Relaxed structures: KNaPdSe2

In KNaPdSe2, one Pd atom in 6 was replaced by Al, Fe or Ag. All runs used one cell of 30 atoms, in which the atoms and the lattice relaxed.

KNaPdSe2 (Cmc21), relaxed in r2SCAN:
{"group": "Cmc2_1", "cell": {"a": 3.77, "b": 11.469, "c": 11.604}, "sites": [["K", "4a", 0, 0.1737, 0.0004], ["Na", "4a", 0, 0.4359, 0.215], ["Pd", "4a", 0, 0.1349, 0.3373], ["Se", "4a", 0, 0.2764, 0.7267], ["Se", "4a", 0, 0.4521, 0.9482]]}

KNaPdSe2 (Cmc21), relaxed in r2SCAN+rVV10:
{"group": "Cmc2_1", "cell": {"a": 3.755, "b": 11.367, "c": 11.488}, "sites": [["K", "4a", 0, 0.173, 0.0003], ["Na", "4a", 0, 0.4371, 0.2148], ["Pd", "4a", 0, 0.1359, 0.3374], ["Se", "4a", 0, 0.2747, 0.7256], ["Se", "4a", 0, 0.4519, 0.9494]]}

Al substituting for Pd in KNaPdSe2 (Cmc21), 1 in 6, relaxed in r2SCAN:
30
Lattice="5.66 5.7466 -0.0392 -5.66 5.7466 -0.0392 0 -0.079 11.6752" pbc="T T T"
K -1.89 7.765 -0.051
K 0.004 2.019 -0.012
Na -0.101 4.88 2.393
Na 3.874 4.88 2.393
Na -3.773 5.123 2.379
Se -1.975 2.586 2.648
Se 0.088 8.332 2.609
Se 1.887 2.592 2.654
Pd -0.058 1.515 3.904
Pd -1.828 7.262 3.865
Al 1.887 7.285 3.905
Se -3.773 6.219 5.128
Se 0.076 6.271 5.182
Se 3.697 6.271 5.182
K 1.887 3.608 5.863
K -1.802 3.786 5.913
K -0.085 9.532 5.874
Na -3.773 6.4 8.309
Na 0.018 6.418 8.367
Na 3.755 6.418 8.367
Se -1.901 8.821 8.442
Se 1.887 8.842 8.391
Se 0.014 3.075 8.482
Pd -1.881 4.134 9.731
Pd -0.006 9.881 9.692
Pd 1.887 4.119 9.772
Se -3.773 5.148 11.015
Se -0.005 5.127 11.062
Se 3.778 5.127 11.062
K 1.887 7.709 11.539

Al substituting for Pd in KNaPdSe2 (Cmc21), 1 in 6, relaxed in PBEsol:
30
Lattice="5.6233 5.7031 -0.0463 -5.6233 5.7031 -0.0463 0 -0.0933 11.6095" pbc="T T T"
Na -0.096 4.855 2.377
Na 3.845 4.855 2.377
Na -3.749 5.056 2.354
Se -1.942 2.533 2.615
Se 1.874 2.536 2.647
Se 0.068 8.236 2.568
Pd -1.816 7.2 3.834
Pd -0.058 1.497 3.88
Al 1.874 7.216 3.874
Se -3.749 6.198 5.081
Se 0.054 6.241 5.166
Se 3.695 6.241 5.166
K 1.874 3.606 5.827
K -0.073 9.47 5.825
K -1.801 3.767 5.871
Na -3.749 6.349 8.269
Na 0.017 6.363 8.323
Na 3.732 6.363 8.323
Se 1.874 8.793 8.328
Se 0.016 3.074 8.422
Se -1.89 8.777 8.375
Pd -0.006 9.794 9.623
Pd -1.868 4.091 9.669
Pd 1.874 4.079 9.711
Se -0.006 5.046 10.999
Se 3.755 5.046 10.999
Se -3.749 5.061 10.953
K -1.884 7.591 11.533
K 1.874 7.608 11.454
K 0.009 1.888 11.579

Al substituting for Pd in KNaPdSe2 (Cmc21), 1 in 6, relaxed in r2SCAN+rVV10:
30
Lattice="5.6397 5.6944 -0.0445 -5.6397 5.6944 -0.0445 0 -0.0899 11.5624" pbc="T T T"
K -1.883 7.693 -0.055
K 0.003 1.998 -0.011
Na -3.76 5.081 2.348
Na -0.106 4.855 2.372
Na 3.865 4.855 2.372
Se -1.966 2.571 2.61
Se 1.88 2.587 2.62
Se 0.086 8.265 2.565
Pd -1.824 7.2 3.823
Pd -0.056 1.505 3.868
Al 1.88 7.223 3.865
Se -3.76 6.155 5.085
Se 0.074 6.214 5.145
Se 3.685 6.214 5.145
K 1.88 3.578 5.803
K -1.79 3.75 5.848
K -0.09 9.445 5.804
Na -3.76 6.316 8.21
Na 0.018 6.335 8.272
Na 3.742 6.335 8.272
Se -1.895 8.712 8.343
Se 1.88 8.735 8.285
Se 0.015 3.017 8.387
Pd -1.875 4.078 9.63
Pd -0.005 9.772 9.586
Pd 1.88 4.061 9.675
Se -3.76 5.092 10.909
Se -0.006 5.07 10.959
Se 3.766 5.071 10.959
K 1.88 7.623 11.415

Fe substituting for Pd in KNaPdSe2 (Cmc21), 1 in 6, spin-polarized, relaxed in r2SCAN:
30
Lattice="5.6434 5.7635 -0.0295 -5.6434 5.7635 -0.0295 0 -0.0597 11.635" pbc="T T T"
K -0.002 2.03 -0.009
K -1.88 7.793 -0.038
Na -3.762 5.038 2.445
Na -0.05 4.959 2.443
Na 3.812 4.959 2.443
Se 1.881 2.547 2.643
Se -1.88 2.6 2.628
Se -0.001 8.363 2.598
Pd -0.012 1.53 3.916
Pd -1.869 7.293 3.887
Fe 1.881 7.279 3.89
Se -3.762 6.282 5.158
Se -0.007 6.275 5.205
Se 3.769 6.275 5.205
K -1.86 3.747 5.841
K 1.881 3.713 5.824
K -0.021 9.51 5.812
Na -0.008 6.446 8.284
Na 3.77 6.446 8.284
Na -3.762 6.454 8.284
Se -1.883 8.883 8.422
Se 1.881 8.897 8.407
Se 0.002 3.12 8.451
Pd -1.881 4.163 9.716
Pd 1.881 4.162 9.72
Pd 0 9.926 9.687
Se -3.762 5.176 10.995
Se 0 5.177 10.997
Se 3.762 5.177 10.997
K 1.881 7.735 11.577

Fe substituting for Pd in KNaPdSe2 (Cmc21), 1 in 6, spin-polarized, relaxed in PBEsol (doubtful):
30
Lattice="5.5938 5.697 -0.0084 -5.5938 5.697 -0.0084 0 -0.017 11.5294" pbc="T T T"
K -0.017 1.964 0.012
K -1.848 7.661 0.004
Na 0.012 4.909 2.452
Na 3.717 4.909 2.452
Na -3.729 4.976 2.47
Se -1.94 2.487 2.644
Se 1.865 2.48 2.613
Se 0.075 8.184 2.636
Pd -0.034 1.522 3.892
Pd -1.83 7.219 3.883
Fe 1.865 7.212 3.859
Se 0.092 6.302 5.136
Se 3.638 6.302 5.136
Se -3.729 6.27 5.167
K 1.865 3.715 5.763
K -1.842 3.791 5.768
K -0.023 9.488 5.759
Na 0.01 6.412 8.235
Na 3.72 6.412 8.235
Na -3.729 6.422 8.252
Se 1.865 8.869 8.346
Se -0.003 3.155 8.367
Se -1.862 8.852 8.359
Pd 1.865 4.139 9.649
Pd -1.865 4.151 9.644
Pd 0 9.848 9.636
Se -3.729 5.119 10.934
Se 0.001 5.11 10.936
Se 3.728 5.11 10.936
K 1.865 7.645 11.493

Fe substituting for Pd in KNaPdSe2 (Cmc21), 1 in 6, spin-polarized, relaxed in r2SCAN+rVV10:
30
Lattice="5.6205 5.7114 -0.0317 -5.6205 5.7114 -0.0317 0 -0.0642 11.5255" pbc="T T T"
K -0.001 2.007 -0.01
K -1.873 7.718 -0.042
Na -0.047 4.93 2.416
Na 3.794 4.93 2.416
Na -3.747 5.003 2.417
Se 1.873 2.541 2.607
Se -1.873 2.589 2.591
Se -0.001 8.301 2.559
Pd -1.862 7.235 3.849
Fe 1.873 7.221 3.85
Pd -0.012 1.524 3.881
Se -3.747 6.225 5.121
Se -0.005 6.22 5.167
Se 3.752 6.22 5.167
K -1.853 3.716 5.783
K 1.873 3.685 5.768
K -0.021 9.428 5.751
Na -3.747 6.377 8.199
Na -0.007 6.372 8.204
Na 3.754 6.372 8.204
Se -1.876 8.78 8.326
Se 1.874 8.794 8.312
Se 0.002 3.069 8.358
Pd -1.873 4.11 9.624
Pd 1.873 4.11 9.628
Pd 0 9.822 9.593
Se -3.747 5.124 10.902
Se 0 5.124 10.904
Se 3.747 5.124 10.904
K 1.873 7.655 11.462

Ag substituting for Pd in KNaPdSe2 (Cmc21), 1 in 6, spin-polarized, relaxed in r2SCAN:
30
Lattice="5.7082 5.7397 -0.0289 -5.7082 5.7397 -0.0289 0 -0.0584 11.6135" pbc="T T T"
K 1.903 7.741 -0.029
Na -3.805 4.983 2.454
Na -0.078 4.988 2.456
Na 3.883 4.988 2.456
Se -1.816 2.585 2.594
Se 1.903 2.579 2.627
Se -0.087 8.325 2.565
Pd 0.035 1.536 3.907
Ag 1.903 7.248 3.9
Pd -1.938 7.275 3.879
Se -0.118 6.232 5.218
Se 3.924 6.232 5.218
Se -3.805 6.255 5.157
K -1.9 3.689 5.827
K 1.903 3.751 5.801
K -0.003 9.429 5.798
Na -3.805 6.43 8.253
Na -0.02 6.432 8.279
Na 3.826 6.432 8.279
Se 0.008 3.129 8.429
Se -1.911 8.869 8.4
Se 1.903 8.854 8.401
Pd -1.901 4.138 9.699
Pd 1.903 4.154 9.7
Pd -0.001 9.878 9.67
Se -3.805 5.132 10.973
Se -0.004 5.148 10.972
Se 3.809 5.148 10.972
K 0.022 1.944 11.587
K -1.925 7.684 11.558

Ag substituting for Pd in KNaPdSe2 (Cmc21), 1 in 6, spin-polarized, relaxed in PBEsol:
30
Lattice="5.6757 5.6947 -0.032 -5.6757 5.6947 -0.032 0 -0.0647 11.5304" pbc="T T T"
K 1.892 7.652 -0.042
Na -3.784 4.94 2.439
Na -0.077 4.939 2.442
Na 3.861 4.939 2.442
Se -0.086 8.219 2.537
Se -1.806 2.525 2.569
Se 1.892 2.519 2.598
Pd -1.925 7.214 3.846
Pd 0.033 1.519 3.878
Ag 1.892 7.183 3.866
Se -3.784 6.235 5.127
Se -0.116 6.213 5.185
Se 3.9 6.213 5.185
K 1.892 3.745 5.747
K -0.003 9.38 5.743
K -1.889 3.686 5.775
Na -3.784 6.38 8.199
Na -0.02 6.386 8.227
Na 3.804 6.386 8.227
Se -1.9 8.831 8.327
Se 1.892 8.816 8.328
Se 0.008 3.137 8.359
Pd -1.891 4.101 9.626
Pd 1.892 4.118 9.629
Pd -0.001 9.796 9.594
Se -3.784 5.054 10.9
Se -0.004 5.07 10.9
Se 3.788 5.07 10.9
K 0.021 1.894 11.491
K -1.913 7.589 11.459

Ag substituting for Pd in KNaPdSe2 (Cmc21), 1 in 6, spin-polarized, relaxed in r2SCAN+rVV10:
30
Lattice="5.6839 5.6884 -0.0302 -5.6839 5.6884 -0.0302 0 -0.0612 11.4987" pbc="T T T"
K 1.895 7.666 -0.031
Na -3.789 4.95 2.425
Na -0.073 4.96 2.427
Na 3.863 4.96 2.427
Se -0.083 8.267 2.527
Se -1.812 2.578 2.557
Se 1.895 2.577 2.589
Pd -1.929 7.222 3.839
Pd 0.034 1.533 3.869
Ag 1.895 7.189 3.861
Se -3.789 6.201 5.117
Se -0.117 6.175 5.177
Se 3.906 6.175 5.177
K 1.895 3.723 5.742
K 0.001 9.347 5.735
K -1.896 3.659 5.766
Na -3.789 6.355 8.169
Na -0.02 6.359 8.196
Na 3.809 6.359 8.196
Se 0.008 3.08 8.333
Se -1.903 8.769 8.302
Se 1.895 8.752 8.305
Pd -1.893 4.086 9.603
Pd 1.895 4.103 9.604
Pd -0.001 9.775 9.573
Se -3.789 5.081 10.877
Se -0.004 5.098 10.876
Se 3.793 5.098 10.876
K -1.917 7.606 11.44
K 0.023 1.917 11.47
